Relaxed point defects in NaBiSe2 (R-3m)

Each is one defect in a periodic cell, named by the atoms that it adds and removes. Nearby atoms may have rearranged, and its site needn't be the most stable one. Unless it was free, the lattice is the bulk crystal's, which may come from another functional.

One Se vacancy (Bi16Na16Se31), relaxed in r2SCANh:
63
Lattice="8.3773 -4.8366 -7.0463 0 9.6733 -7.0463 8.3773 4.8366 7.0463" pbc="T T T"
Se 8.377 2.445 -12.312
Se 6.306 6.033 -12.312
Se 10.449 6.033 -12.312
Bi 6.478 3.74 -10.595
Bi 10.277 3.74 -10.595
Bi 8.377 7.03 -10.595
Bi 8.377 -0.002 -10.527
Bi 4.187 7.256 -10.527
Bi 12.567 7.256 -10.527
Se 6.327 1.258 -8.877
Se 10.428 1.258 -8.877
Se 4.253 4.85 -8.877
Se 12.502 4.85 -8.877
Se 6.303 8.402 -8.877
Se 10.452 8.402 -8.877
Na 6.292 -1.164 -7.069
Na 10.462 -1.164 -7.069
Na 2.138 6.031 -7.069
Na 14.617 6.031 -7.069
Na 4.223 9.643 -7.069
Na 12.532 9.643 -7.069
Na 4.207 2.429 -7.043
Na 12.548 2.429 -7.043
Na 8.377 9.652 -7.043
Na 8.377 2.282 -6.943
Na 6.165 6.114 -6.943
Na 10.589 6.114 -6.943
Se 4.201 0.007 -5.216
Se 8.377 -0.043 -5.156
Se 12.553 0.007 -5.216
Se 2.107 3.635 -5.216
Se 6.29 3.631 -5.199
Se 10.465 3.631 -5.199
Se 14.648 3.635 -5.216
Se 8.377 7.247 -5.199
Se 4.152 7.276 -5.156
Se 12.603 7.276 -5.156
Se 6.283 10.868 -5.216
Se 10.472 10.868 -5.216
Bi 2.117 1.222 -3.541
Bi 6.3 1.18 -3.512
Bi 10.454 1.18 -3.512
Bi 14.638 1.222 -3.541
Bi 8.377 4.837 -3.484
Bi 4.172 4.866 -3.512
Bi 12.583 4.866 -3.512
Bi 6.249 8.464 -3.512
Bi 10.506 8.464 -3.512
Bi 8.377 12.066 -3.541
Se 4.179 2.413 -1.816
Se 8.377 2.408 -1.805
Se 12.576 2.413 -1.816
Se 6.274 6.051 -1.805
Se 10.481 6.051 -1.805
Se 8.377 9.685 -1.816
Na 6.276 3.623 0.011
Na 10.479 3.623 0.011
Na 8.377 7.263 0.011
Se 8.377 4.837 1.819
Se 6.262 3.615 5.216
Se 10.493 3.615 5.216
Se 8.377 7.279 5.216
Na 8.377 4.837 6.993
